Relaxed crystal structures

BaCu4TiO(PO4)4 (P4212), relaxed in r2SCAN+U:
{"group": "P42_12", "cell": {"a": 9.608, "c": 7.143}, "sites": [["Ba", "2a", 0, 0, 0], ["Cu", "8g", 0.0136, 0.2698, 0.4012], ["Ti", "2c", 0, 0.5, 0.9809], ["P", "8g", 0.1906, 0.7203, 0.7392], ["O", "2c", 0, 0.5, 0.22], ["O", "8g", 0.1078, 0.665, 0.9066], ["O", "8g", 0.1228, 0.8381, 0.2693], ["O", "8g", 0.1345, 0.6515, 0.5553], ["O", "8g", 0.1549, 0.1825, 0.2446]]}

BaCuVO3(PO4) (Pnma), relaxed in r2SCAN+U:
{"group": "Pnma", "cell": {"a": 15.127, "b": 5.386, "c": 7.257}, "sites": [["Ba", "4c", 0.2052, 0.25, 0.1323], ["Cu", "4c", 0.1221, 0.25, 0.6228], ["P", "4c", 0.3939, 0.25, 0.8685], ["V", "4c", 0.4117, 0.25, 0.4097], ["O", "4c", 0.0182, 0.25, 0.1196], ["O", "4c", 0.3711, 0.25, 0.6521], ["O", "4c", 0.4895, 0.25, 0.9054], ["O", "8d", 0.1408, 0.5, 0.8149], ["O", "8d", 0.1563, 0.5167, 0.4383]]}
